Relaxed point defects in AgNb3O8 (C2/c)

Each is one defect in a periodic cell, named by the atoms that it adds and removes. Nearby atoms may have rearranged, and its site needn't be the most stable one. Unless it was free, the lattice is the bulk crystal's, which may come from another functional.

Nb in place of one O atom (Ag8Nb25O63, charge +1), loosely relaxed in r2SCAN:
96
Lattice="-0.1716 0 10.3552 9.6396 0 5.1827 0 11.9649 0" pbc="T T T"
O 1.162 2.387 0.687
Nb 2.361 6.808 1.345
Nb 2.345 9.607 1.504
O 3.68 2.077 2.211
O 3.687 11.211 2.167
O 3.36 5.418 2.411
O 1.488 0.422 2.784
O 1.043 3.884 2.955
O 1.147 6.653 3.044
Ag 4.151 7.944 3.184
O 1.207 9.505 3.206
O 5.976 3.577 3.314
Ag 0.004 1.798 3.852
Nb 4.783 1.95 3.882
Nb -0.062 7.909 3.901
Nb 2.519 10.963 3.899
Nb 2.375 4.855 3.957
O 3.52 3.512 4.531
O 3.507 0.757 4.77
O 8.515 3.92 4.783
O 8.441 6.763 4.774
O 3.784 9.873 4.834
O 3.294 6.486 4.891
O 8.149 0.549 4.982
O 6.29 5.49 5.438
O 1.063 8.062 5.536
O 1.41 11.462 5.469
O 5.81 2.089 5.574
O 1.168 5.186 5.624
O 6.089 11.198 5.641
O 1.063 2.393 5.932
O 6.045 8.399 5.857
Nb 7.154 7.024 6.44
Nb 2.205 1.023 6.46
Nb 7.167 1.138 6.54
Nb 9.57 4.013 6.472
Ag 4.751 4.146 6.477
Nb 2.418 7.064 6.478
Nb 4.884 9.948 6.467
Ag 9.156 10.13 6.51
O 8.325 2.478 7.096
O 3.601 8.36 7.075
O 3.613 2.014 7.393
O 8.342 5.195 7.354
O 8.531 8.004 7.391
O 3.571 11.116 7.372
O 3.236 5.475 7.509
O 8.133 11.651 7.614
O 6.245 6.476 8.021
O 1.405 0.415 8.09
O 5.963 0.814 8.199
O 0.936 3.92 8.163
O 1.156 6.756 8.186
O 5.908 9.913 8.188
O 1.185 9.507 8.406
O 5.906 3.582 8.492
Nb 2.366 10.806 8.945
Ag -0.12 1.819 9.044
Nb 4.66 1.953 9.045
Nb 7.089 4.907 9.045
Nb 2.304 4.906 9.062
Ag 4.734 7.779 9.108
Nb -0.099 7.893 9.08
Nb 7.226 10.936 9.135
O 8.4 9.577 9.641
O 3.433 3.55 9.663
O 3.432 0.746 9.938
O 8.456 3.922 9.983
O 8.333 6.765 9.971
O 3.188 6.448 10.139
O 3.582 9.737 10.106
O 8.083 0.565 10.151
O 6.208 5.531 10.613
O 0.998 5.224 10.74
O 1.46 11.251 10.69
O 5.964 11.294 10.718
O 5.741 2.105 10.755
O 0.936 8.224 10.771
O 5.986 8.422 11.068
Nb 2.204 1.089 11.596
Ag 4.702 4.155 11.63
Nb 7.116 1.148 11.673
Nb 9.51 4.039 11.657
Nb 7.117 7.045 11.684
Nb 4.932 10.017 11.739
Ag 9.517 10.126 11.658
O 8.255 2.484 12.301
O 8.256 5.237 12.53
O 8.466 8.073 12.584
O 8.022 11.551 12.712
O 6.139 6.517 13.226
O 5.871 0.795 13.376
O 5.826 9.894 13.427
Nb 6.988 4.917 14.201
Nb 7.201 10.96 14.306
O 8.368 9.589 14.765

Nb in place of one O atom (Ag8Nb25O63, charge +3), relaxed in r2SCAN:
96
Lattice="-0.1716 0 10.3552 9.6396 0 5.1827 0 11.9649 0" pbc="T T T"
O 1.199 2.42 0.674
Nb -0.016 3.97 1.223
Nb 2.425 7.089 1.324
Ag -0.021 10.255 1.279
O 3.741 2.084 2.177
O 3.582 11.217 2.153
O 3.293 5.49 2.324
O 1.478 0.501 2.812
O 0.992 3.916 2.978
O 1.191 6.779 3.013
O 1.166 9.573 3.22
O 6.052 3.559 3.269
Nb 4.799 1.931 3.849
Nb 2.337 10.877 3.812
Nb 2.348 4.866 3.86
Nb 7.265 10.919 3.925
Ag 4.014 7.338 3.975
O 3.577 3.597 4.444
O 3.558 0.79 4.744
O 8.417 6.728 4.705
O 3.704 9.875 4.747
O 8.499 3.97 4.804
O 8.128 0.485 4.966
O 6.129 5.555 5.358
O 1.441 11.483 5.385
O 5.882 2.056 5.543
O 1.019 8.202 5.497
O 1.288 5.315 5.602
O 6.016 11.189 5.611
O 1.161 2.452 5.837
O 5.964 8.309 5.927
Nb 2.287 1.052 6.416
Nb 7.424 6.984 6.383
Nb 4.757 10.019 6.4
Nb 7.218 1.095 6.535
Ag 4.653 3.878 6.462
Nb 4.755 6.68 6.46
Nb 1.999 6.973 6.51
O 3.525 8.245 6.912
O 8.384 2.453 7.09
O 8.387 5.28 7.294
O 3.492 11.128 7.315
O 3.65 2.005 7.392
O 8.512 8.183 7.357
O 8.048 11.486 7.543
O 3.442 5.588 7.599
O 1.401 0.469 7.983
O 6.216 6.402 7.974
O 1.047 4.017 8.081
O 5.788 9.852 8.144
O 5.965 0.782 8.2
O 1.158 6.746 8.271
O 1.117 9.525 8.44
O 5.988 3.561 8.472
Nb 7.152 4.898 9.013
Nb 9.54 7.976 9.029
Nb 2.305 10.88 9.033
Ag -0.127 1.766 9.059
Ag 9.557 1.751 9.058
Nb 4.716 1.938 9.08
Nb 2.344 4.946 9.149
Ag 4.738 7.899 9.143
Nb 7.118 10.858 9.089
O 3.479 3.561 9.63
O 8.326 9.57 9.668
O 3.473 0.757 9.927
O 8.325 6.795 9.902
O 8.579 3.993 9.956
O 3.606 9.89 9.999
O 8.025 0.477 10.122
O 3.215 6.512 10.133
O 6.237 5.493 10.574
O 1.353 11.497 10.565
O 0.885 8.023 10.745
O 5.792 2.083 10.765
O 1.126 5.165 10.775
O 5.929 11.193 10.811
O 5.935 8.422 11.082
Nb 2.216 1.072 11.609
Ag 4.67 4.174 11.627
Nb 7.048 7.045 11.62
Ag 9.519 10.21 11.635
Nb 7.118 1.047 11.663
Nb 9.503 3.901 11.677
Nb 4.691 10.013 11.728
O 8.35 2.404 12.254
O 3.445 8.41 12.286
O 8.238 5.149 12.503
O 8.491 7.97 12.542
O 8.013 11.481 12.724
O 6.122 6.507 13.189
O 5.895 0.755 13.372
O 5.736 9.91 13.372
Nb 7.007 4.929 14.12
Nb 9.485 8.068 14.222
O 8.245 9.528 14.858

Nb in place of one O atom (Ag8Nb25O63, charge +5), loosely relaxed in r2SCAN:
96
Lattice="-0.1716 0 10.3552 9.6396 0 5.1827 0 11.9649 0" pbc="T T T"
Nb 2.428 7.066 1.322
O 3.553 8.41 1.938
O 3.483 11.142 2.046
O 3.247 5.473 2.299
O 3.514 1.91 2.478
O 1.351 0.578 2.837
O 1.034 3.718 2.976
O 1.196 6.777 3.046
O 1.032 9.674 3.396
Nb 2.46 10.842 3.627
Nb 5.07 2.172 3.787
Nb 2.071 2.233 3.931
Nb 2.346 5.053 3.918
Nb 7.251 5.051 3.91
Ag 4.803 7.783 3.892
Nb -0.055 7.953 3.931
Nb 7.233 10.811 3.943
O 3.624 3.644 4.434
O 8.363 9.475 4.51
O 8.574 3.896 4.729
O 8.366 6.711 4.756
O 3.537 9.884 4.814
O 2.834 0.447 4.888
O 8.055 0.419 4.921
O 3.286 6.49 4.99
O 6.29 5.455 5.465
O 5.628 1.875 5.557
O 1.153 5.223 5.637
O 0.991 8.078 5.596
O 5.938 11.118 5.584
O 1.281 2.341 5.749
O 5.937 8.372 5.893
Nb 9.592 4.036 6.391
Ag -0.087 10.082 6.399
Nb 7.151 0.969 6.5
Ag 4.766 4.187 6.515
Nb 2.345 7.046 6.545
Nb 7.184 7.067 6.473
Nb 4.757 9.897 6.468
Ag 9.575 10.103 6.495
Nb -0.083 4.072 6.559
Nb 2.479 1.06 6.763
O 8.296 2.382 6.881
O 3.469 8.42 7.132
O 3.384 11.216 7.308
O 8.423 5.183 7.351
O 8.509 8.049 7.392
O 3.701 2.189 7.497
O 8.005 11.428 7.51
O 3.229 5.5 7.563
O 1.274 0.456 8.05
O 6.288 6.445 8.019
O 1.048 3.818 8.137
O 1.078 6.715 8.203
O 5.685 9.921 8.169
O 5.963 0.799 8.252
O 1.032 9.489 8.402
O 6.016 3.553 8.512
Ag 8.836 1.947 9.003
Ag 4.718 7.706 9.042
Nb 2.235 10.763 8.975
Nb 2.362 4.869 9.127
Nb 7.172 4.932 9.064
Nb -0.134 7.889 9.074
Nb 7.112 10.832 9.109
Nb 4.873 2.027 9.242
O 8.22 9.472 9.676
O 3.56 3.581 9.751
O 8.334 6.747 9.944
O 3.468 0.807 9.955
O 8.526 3.941 10.017
O 3.527 9.852 9.97
O 3.154 6.479 10.113
O 8.135 0.294 10.185
O 1.242 11.429 10.542
O 6.243 5.485 10.62
O 0.867 8.055 10.747
O 1.057 5.186 10.757
O 5.906 11.158 10.774
O 5.869 2.028 10.865
O 1.085 2.397 11.016
O 5.865 8.368 11.014
Nb 2.142 0.94 11.402
Nb 7.109 7.057 11.612
Nb 4.747 9.89 11.6
Ag 4.676 4.248 11.676
Nb 7.28 0.978 11.76
O 8.448 2.35 12.205
O 8.325 5.26 12.525
O 8.396 8.064 12.574
O 8.036 11.361 12.727
O 6.16 6.469 13.171
O 5.951 0.78 13.344
O 5.628 9.908 13.33
O 5.956 3.622 13.543
Ag 9.398 1.806 14.292

Nb in place of one O atom (Ag8Nb25O63, charge +7), loosely relaxed in r2SCAN:
96
Lattice="-0.1716 0 10.3552 9.6396 0 5.1827 0 11.9649 0" pbc="T T T"
O 1.253 2.375 0.722
Nb 2.446 7.06 1.317
O 3.569 8.405 1.918
O 3.47 11.151 2.048
O 3.338 5.495 2.363
O 3.43 1.893 2.501
O 1.286 0.556 2.884
O 1.077 3.746 3.067
O 1.254 6.727 3.087
O 1.077 9.668 3.433
Nb 5.049 2.142 3.731
Nb 2.501 10.849 3.66
Nb 1.811 2.167 3.85
Nb 7.215 5.081 3.896
Ag 4.825 7.863 3.899
Nb -0.057 7.972 3.9
Nb 7.234 10.788 3.944
Nb 2.449 5.205 3.986
O 3.336 3.449 4.451
O 8.379 9.465 4.531
O 8.576 3.924 4.702
O 8.362 6.697 4.754
O 3.566 9.88 4.818
O 8.035 0.428 4.872
O 2.928 0.533 4.852
O 3.384 6.461 5.044
O 5.614 1.924 5.511
O 6.283 5.452 5.479
O 1.05 8.021 5.582
O 5.941 11.125 5.581
O 1.161 2.235 5.7
O 1.181 5.213 5.664
O 5.956 8.378 5.914
Nb 9.574 4.006 6.337
Nb 7.124 0.958 6.449
Ag -0.084 10.064 6.393
Ag 4.751 4.147 6.485
Nb 7.178 7.055 6.472
Nb 4.771 9.908 6.499
Ag 9.607 10.126 6.528
Nb -0.082 4.078 6.579
Nb 2.307 7.065 6.646
Nb 2.471 1.063 6.747
O 8.292 2.362 6.828
O 3.475 8.43 7.151
O 3.381 11.225 7.285
O 8.441 5.145 7.353
O 8.566 8.005 7.381
O 3.672 2.201 7.489
O 7.999 11.437 7.481
O 3.247 5.479 7.564
O 1.273 0.441 8.032
O 6.31 6.467 8.036
O 1.062 3.786 8.135
O 5.958 0.811 8.221
O 1.106 6.716 8.242
O 5.704 9.932 8.181
O 1.032 9.477 8.388
O 6.033 3.57 8.512
Ag 8.612 2.042 8.97
Nb 2.225 10.761 8.958
Nb 2.373 4.854 9.123
Nb 7.187 4.957 9.07
Ag 4.719 7.705 9.058
Nb 7.146 10.847 9.098
Nb 4.9 2.055 9.215
O 8.267 9.489 9.669
O 3.568 3.57 9.756
O 3.462 0.816 9.922
O 8.355 6.778 9.948
O 8.536 3.974 10.036
O 3.535 9.869 9.959
O 3.175 6.453 10.131
O 8.17 0.319 10.164
O 1.253 11.425 10.545
O 6.264 5.501 10.635
O 1.082 5.158 10.786
O 0.884 8.051 10.758
O 5.931 11.163 10.759
O 5.859 2.001 10.851
O 5.892 8.385 11.013
Nb 2.203 0.928 11.359
Ag 4.677 4.243 11.642
Nb 7.127 7.07 11.608
Nb 4.756 9.899 11.57
Nb 7.296 0.962 11.744
O 8.412 2.358 12.22
O 8.324 5.265 12.54
O 8.425 8.055 12.58
O 8.019 11.36 12.725
O 6.159 6.492 13.187
O 5.898 0.775 13.326
O 5.626 9.924 13.317
O 5.874 3.635 13.551
Ag 9.428 1.801 14.3
Nb 9.487 7.909 14.29

Nb in place of one O atom (Ag8Nb25O63, charge -1), loosely relaxed in r2SCAN:
96
Lattice="-0.1716 0 10.3552 9.6396 0 5.1827 0 11.9649 0" pbc="T T T"
O 1.184 2.399 0.685
Nb 2.416 6.852 1.382
Nb 2.406 9.538 1.429
O 3.651 11.189 2.108
O 3.702 2.068 2.22
O 3.395 5.419 2.438
O 1.482 0.463 2.81
O 1.057 3.881 2.952
O 1.162 6.624 3.073
O 5.996 3.578 3.32
Ag 4.116 7.982 3.307
O 1.18 9.515 3.294
Nb -0.029 7.952 3.828
Nb 2.491 10.95 3.834
Ag -0.025 1.8 3.859
Nb 4.799 1.945 3.906
Nb 2.383 4.861 3.962
Nb 7.34 10.932 3.966
O 3.528 3.508 4.535
O 3.529 0.747 4.753
O 8.532 3.935 4.775
O 8.443 6.767 4.762
O 3.3 6.464 4.926
O 3.762 9.926 4.87
O 8.145 0.552 5.014
O 6.292 5.501 5.423
O 1.41 11.478 5.439
O 1.045 8.039 5.549
O 5.817 2.078 5.599
O 1.167 5.171 5.63
O 6.087 11.192 5.677
O 1.088 2.39 5.911
O 6.006 8.401 5.859
Nb 2.226 1.002 6.442
Nb 7.138 7.044 6.423
Nb -0.102 3.994 6.494
Nb 9.599 4.023 6.46
Ag 4.767 4.148 6.478
Nb 2.38 7.07 6.488
Nb 4.831 9.975 6.49
Ag 9.244 10.219 6.505
Nb 7.19 1.117 6.568
O 8.342 2.483 7.094
O 3.566 8.377 7.085
O 8.359 5.206 7.333
O 8.538 8.028 7.34
O 3.621 2.025 7.385
O 3.513 11.161 7.361
O 3.244 5.47 7.506
O 8.089 11.63 7.656
O 6.257 6.479 8.007
O 1.367 0.481 8.065
O 5.94 0.798 8.22
O 0.941 3.926 8.169
O 1.161 6.756 8.192
O 5.855 9.896 8.215
O 1.115 9.545 8.386
O 5.934 3.575 8.489
Nb 4.661 1.962 9.045
Nb 7.133 4.902 9.032
Nb 2.283 10.865 8.973
Nb 2.334 4.93 9.075
Ag 4.705 7.773 9.082
Nb -0.107 7.921 9.073
Nb 7.155 10.904 9.198
O 3.452 3.561 9.666
O 8.349 9.545 9.658
O 3.409 0.776 9.927
O 8.346 6.759 9.936
O 8.481 3.916 9.964
O 3.584 9.878 10.011
O 3.232 6.404 10.137
O 8.092 0.546 10.155
O 6.231 5.493 10.6
O 0.998 8.182 10.713
O 1.361 11.343 10.68
O 5.736 2.08 10.761
O 1.02 5.233 10.75
O 6.013 11.25 10.801
O 5.989 8.343 11.015
Nb 2.214 1.084 11.604
Ag 4.714 4.147 11.64
Nb 7.177 7.011 11.634
Ag 9.5 10.153 11.622
Nb 7.098 1.083 11.672
Nb 4.849 9.817 11.725
O 8.247 2.46 12.257
O 8.276 5.223 12.512
O 8.48 8.069 12.562
O 8.063 11.567 12.771
O 6.179 6.504 13.199
O 5.886 0.793 13.41
O 5.84 9.938 13.425
Ag 9.467 1.838 14.232
Nb 6.997 4.933 14.184
O 8.339 9.555 14.811

Nb in place of one O atom (Ag8Nb25O63, charge +2, atomic moments summing to 0.9 μB), loosely relaxed in r2SCAN:
96
Lattice="-0.1716 0 10.3552 9.6396 0 5.1827 0 11.9649 0" pbc="T T T"
O 1.158 2.369 0.703
Nb 2.361 6.768 1.312
Nb 2.294 9.55 1.465
O 3.669 2.021 2.214
O 3.626 11.122 2.156
O 3.359 5.409 2.399
O 1.472 0.403 2.802
O 1.042 3.887 2.954
O 1.15 6.66 3.037
Ag 4.131 7.938 3.171
O 1.283 9.499 3.194
O 5.976 3.574 3.308
Ag -0.004 1.823 3.856
Nb 4.792 1.971 3.868
Nb 7.163 4.918 3.854
Nb -0.061 7.879 3.925
Nb 2.373 4.856 3.953
Nb 2.471 11.02 3.985
O 3.524 3.515 4.523
O 3.493 0.772 4.778
O 8.514 3.917 4.78
O 8.445 6.768 4.764
O 3.778 9.902 4.825
O 3.294 6.491 4.878
O 8.155 0.563 4.987
O 6.298 5.497 5.438
O 1.07 8.076 5.534
O 1.4 11.467 5.512
O 5.799 2.083 5.573
O 1.166 5.199 5.613
O 6.094 11.206 5.643
O 1.08 2.411 5.927
O 6.058 8.41 5.86
Nb 7.168 7.032 6.446
Nb 2.244 1.083 6.484
Nb 7.155 1.147 6.547
Nb 9.571 4.008 6.471
Ag 4.766 4.154 6.473
Nb 2.43 7.064 6.471
Nb 4.89 9.947 6.464
Ag 9.114 10.099 6.512
O 8.317 2.483 7.097
O 3.613 8.363 7.064
O 3.622 2.048 7.41
O 8.346 5.194 7.35
O 8.542 8.008 7.397
O 3.584 11.121 7.384
O 3.238 5.472 7.493
O 8.145 11.66 7.609
O 6.252 6.48 8.023
O 1.413 0.43 8.088
O 5.963 0.817 8.21
O 0.935 3.918 8.153
O 1.152 6.754 8.164
O 5.918 9.926 8.186
O 1.204 9.504 8.402
O 5.905 3.576 8.495
Nb 2.363 10.824 8.934
Nb 2.309 4.898 9.045
Nb 7.089 4.902 9.034
Nb -0.113 7.89 9.038
Ag -0.106 1.833 9.051
Nb 4.678 1.95 9.089
Ag 4.731 7.806 9.095
Nb 7.252 10.936 9.125
O 8.437 9.579 9.625
O 3.433 3.544 9.663
O 3.428 0.734 9.945
O 8.451 3.917 9.984
O 8.334 6.747 9.972
O 3.199 6.445 10.111
O 8.085 0.565 10.152
O 3.546 9.75 10.162
O 6.203 5.525 10.609
O 1 5.209 10.726
O 0.927 8.208 10.749
O 1.417 11.235 10.675
O 5.984 11.274 10.729
O 5.744 2.097 10.772
O 5.944 8.417 11.074
Nb 2.182 1.051 11.592
Ag 4.695 4.14 11.631
Nb 7.144 1.15 11.688
Nb 9.507 4.061 11.652
Nb 7.084 7.026 11.684
Ag 9.51 10.118 11.677
Nb 4.975 10.033 11.766
O 8.271 2.489 12.306
O 8.248 5.249 12.528
O 8.448 8.072 12.561
O 8.029 11.554 12.713
O 6.125 6.52 13.231
O 5.873 0.792 13.374
O 5.825 9.904 13.441
Nb 7.221 10.986 14.326
O 8.377 9.599 14.748

Nb in place of one O atom (Ag8Nb25O63, charge +4, atomic moments summing to 0.9 μB), relaxed in r2SCAN:
96
Lattice="-0.1716 0 10.3552 9.6396 0 5.1827 0 11.9649 0" pbc="T T T"
O 1.191 2.414 0.662
Nb -0.014 3.927 1.216
Nb 2.442 7.081 1.314
Ag 0.005 10.298 1.288
O 3.743 2.094 2.171
O 3.595 11.221 2.15
O 3.292 5.498 2.339
O 1.49 0.499 2.808
O 0.965 3.94 2.971
O 1.186 6.801 3.007
O 1.189 9.578 3.225
O 6.027 3.578 3.292
Nb 4.799 1.929 3.846
Nb 2.367 10.872 3.82
Nb 2.337 4.863 3.865
Nb 7.263 10.922 3.925
Ag 3.997 7.35 4.007
O 3.548 3.587 4.451
O 3.562 0.784 4.74
O 8.409 6.74 4.697
O 3.718 9.838 4.749
O 8.485 3.995 4.818
O 8.117 0.485 4.974
O 6.134 5.582 5.4
O 1.457 11.479 5.384
O 5.878 2.045 5.542
O 1.004 8.245 5.524
O 1.248 5.325 5.588
O 6.017 11.158 5.619
O 1.143 2.455 5.832
O 5.981 8.213 5.999
Nb 2.282 1.063 6.401
Ag 4.664 3.863 6.449
Nb 7.564 7.01 6.391
Nb 4.77 9.989 6.411
Nb 7.21 1.095 6.542
Nb 4.727 6.631 6.499
Nb 1.928 6.949 6.504
O 3.523 8.184 6.892
O 8.373 2.465 7.105
O 8.379 5.325 7.279
O 8.571 8.246 7.328
O 3.513 11.103 7.308
O 3.651 2.002 7.385
O 8.043 11.487 7.542
O 3.407 5.562 7.568
O 6.226 6.42 7.924
O 1.42 0.467 7.975
O 1.031 4.013 8.072
O 5.962 0.78 8.201
O 5.796 9.835 8.153
O 1.159 6.736 8.273
O 1.133 9.537 8.414
O 5.984 3.573 8.463
Nb 7.149 4.907 9.006
Nb -0.121 8.139 9.026
Nb 2.337 10.898 9.037
Ag -0.132 1.741 9.051
Ag 9.566 1.736 9.057
Nb 4.712 1.946 9.069
Ag 4.744 7.887 9.142
Nb 9.567 7.99 9.055
Nb 7.118 10.857 9.087
Nb 2.309 4.929 9.165
O 3.47 3.563 9.625
O 8.338 9.571 9.652
O 3.478 0.752 9.917
O 8.331 6.812 9.894
O 8.561 3.994 9.955
O 3.619 9.887 9.996
O 8.025 0.478 10.121
O 3.22 6.501 10.12
O 6.227 5.517 10.548
O 1.366 11.497 10.558
O 0.887 8.004 10.726
O 5.785 2.091 10.76
O 1.124 5.159 10.779
O 5.933 11.197 10.816
O 5.949 8.428 11.078
Nb 7.093 1.035 11.65
Nb 2.227 1.069 11.615
Ag 4.673 4.185 11.621
Nb 7.049 7.047 11.629
Ag 9.506 10.251 11.626
Nb 9.457 3.876 11.689
Nb 4.7 10.007 11.733
O 8.327 2.393 12.269
O 3.452 8.406 12.279
O 8.208 5.143 12.51
O 8.5 7.959 12.551
O 8.01 11.484 12.73
O 6.103 6.52 13.19
O 5.888 0.746 13.376
O 5.743 9.899 13.376
Nb 6.98 4.95 14.135
O 8.252 9.531 14.875

Nb in place of one O atom (Ag8Nb25O63, charge +6, atomic moments summing to 0.9 μB), loosely relaxed in r2SCAN:
96
Lattice="-0.1716 0 10.3552 9.6396 0 5.1827 0 11.9649 0" pbc="T T T"
O 1.262 2.39 0.697
Nb 2.433 7.074 1.318
O 3.56 8.412 1.933
O 3.484 11.143 2.051
O 3.284 5.489 2.326
O 3.485 1.893 2.522
O 1.329 0.556 2.85
O 1.057 3.747 3.014
O 1.22 6.766 3.06
O 1.048 9.667 3.407
Nb 2.473 10.838 3.639
Nb 5.102 2.165 3.72
Nb 1.943 2.186 3.92
Nb 2.392 5.119 3.945
Nb 7.251 5.079 3.918
Ag 4.816 7.816 3.895
Nb -0.056 7.958 3.923
Nb 7.24 10.8 3.943
O 3.486 3.535 4.448
O 8.371 9.47 4.523
O 8.578 3.911 4.721
O 8.363 6.709 4.758
O 3.543 9.878 4.821
O 8.045 0.425 4.897
O 2.84 0.465 4.891
O 3.311 6.486 5.001
O 5.623 1.908 5.507
O 6.281 5.454 5.47
O 1.16 5.217 5.643
O 1.01 8.06 5.592
O 5.935 11.126 5.578
O 1.221 2.299 5.748
O 5.94 8.378 5.902
Nb 9.593 4.026 6.38
Ag -0.079 10.075 6.393
Nb 7.133 0.968 6.473
Ag 4.758 4.161 6.501
Nb 7.181 7.067 6.478
Nb 4.761 9.904 6.472
Ag 9.586 10.114 6.51
Nb -0.085 4.075 6.569
Nb 2.33 7.056 6.587
Nb 2.467 1.055 6.773
O 8.287 2.38 6.85
O 3.467 8.423 7.143
O 3.379 11.217 7.308
O 8.431 5.172 7.354
O 8.524 8.038 7.39
O 3.691 2.187 7.495
O 7.998 11.436 7.489
O 3.236 5.494 7.558
O 6.294 6.452 8.025
O 1.269 0.448 8.062
O 1.054 3.808 8.139
O 5.958 0.804 8.233
O 1.088 6.717 8.214
O 5.69 9.921 8.17
O 1.031 9.485 8.398
O 6.022 3.557 8.513
Ag 8.749 1.988 8.975
Ag 4.72 7.705 9.049
Nb 2.234 10.758 8.975
Nb 2.367 4.865 9.124
Nb 7.176 4.94 9.067
Nb -0.138 7.9 9.081
Nb 7.122 10.831 9.094
Nb 4.885 2.035 9.234
O 3.565 3.579 9.749
O 8.236 9.478 9.67
O 8.34 6.756 9.947
O 3.472 0.814 9.957
O 8.524 3.949 10.028
O 3.533 9.854 9.969
O 3.159 6.473 10.12
O 8.165 0.299 10.162
O 6.249 5.492 10.625
O 1.252 11.427 10.551
O 1.066 5.177 10.767
O 0.872 8.059 10.751
O 5.925 11.157 10.763
O 5.873 2.01 10.861
O 5.874 8.374 11.015
Nb 2.168 0.932 11.397
Nb 7.114 7.062 11.611
Nb 4.757 9.896 11.591
Nb 7.305 0.961 11.734
Ag 4.667 4.253 11.654
O 8.439 2.346 12.211
O 8.327 5.268 12.531
O 8.404 8.064 12.579
O 8.036 11.357 12.724
O 6.159 6.477 13.178
O 5.939 0.769 13.327
O 5.633 9.913 13.326
O 5.941 3.635 13.519
Ag 9.411 1.814 14.305

Nb in place of one Ag atom (Ag7Nb25O64, charge +4), loosely relaxed in r2SCAN:
96
Lattice="-0.1716 0 10.3552 9.6396 0 5.1827 0 11.9649 0" pbc="T T T"
O 1.242 2.427 0.672
Nb 0.009 3.981 1.247
Nb 2.413 7.077 1.315
Ag 0.001 10.195 1.288
O 3.798 2.344 2.105
O 3.535 5.233 2.182
O 3.594 11.198 2.167
O 1.563 0.555 2.848
O 1.063 3.926 2.947
O 1.308 6.694 3.024
O 1.152 9.5 3.29
Nb 2.332 10.856 3.83
Ag -0.062 1.803 3.88
Ag 4.784 7.813 3.876
Nb -0.064 7.906 3.88
Nb 7.257 10.862 3.917
Nb 4.786 1.938 3.952
Nb 2.353 4.887 3.97
O 3.548 3.571 4.475
O 8.384 6.743 4.729
O 3.562 0.782 4.773
O 8.518 3.905 4.762
O 3.681 9.904 4.785
O 8.123 0.487 4.915
O 3.274 6.447 4.908
O 6.274 5.482 5.398
O 1.433 11.491 5.397
O 5.928 2.174 5.487
O 1.186 5.106 5.595
O 0.956 7.942 5.565
O 6.016 11.189 5.591
O 1.08 2.372 5.899
O 5.998 8.398 5.899
Nb 7.13 7.044 6.445
Nb 2.255 1.054 6.458
Nb 7.254 1.057 6.482
Ag 4.757 4.181 6.471
Nb 2.381 7.045 6.5
Nb 4.757 10.026 6.473
O 8.43 2.372 7.043
O 3.512 8.399 7.043
O 8.323 5.104 7.344
O 3.494 11.191 7.349
O 8.556 7.942 7.378
O 3.583 2.172 7.454
O 3.237 5.48 7.542
O 8.078 11.49 7.543
O 1.388 0.487 8.027
O 6.237 6.448 8.035
O 5.95 0.783 8.168
O 0.993 3.902 8.182
O 1.129 6.742 8.215
O 5.829 9.905 8.158
O 5.961 3.572 8.471
O 1.07 9.542 8.462
Nb 4.726 1.939 8.988
Nb 7.166 4.886 8.969
Nb 2.254 10.861 9.024
Ag -0.151 1.807 9.058
Nb 2.303 4.951 9.09
Ag 4.731 7.815 9.068
Nb -0.15 7.928 9.058
Nb 7.181 10.859 9.111
O 8.358 9.5 9.65
O 8.203 6.694 9.916
O 3.535 0.831 9.969
O 3.601 3.713 9.963
O 8.447 3.926 9.996
O 3.598 9.883 9.971
O 7.948 0.556 10.092
O 3.181 6.474 10.109
O 1.395 11.544 10.597
O 0.929 8.063 10.748
O 5.711 2.346 10.841
O 1.048 5.216 10.764
O 5.976 5.236 10.762
O 5.917 11.198 10.773
O 5.912 8.378 11.066
Nb 2.254 1.105 11.614
Nb 4.676 4.073 11.646
Nb 7.1 7.075 11.629
Nb 4.671 10.017 11.649
Nb 7.089 1.109 11.683
Nb 9.51 3.984 11.696
Ag 9.51 10.196 11.652
O 3.431 8.377 12.233
O 8.269 2.427 12.269
O 8.292 5.216 12.531
O 8.415 8.063 12.548
O 7.944 11.545 12.698
O 6.163 6.479 13.19
O 5.807 0.829 13.33
O 5.736 3.714 13.337
O 5.741 9.884 13.327
Nb 7.036 4.949 14.206
O 8.268 9.542 14.835
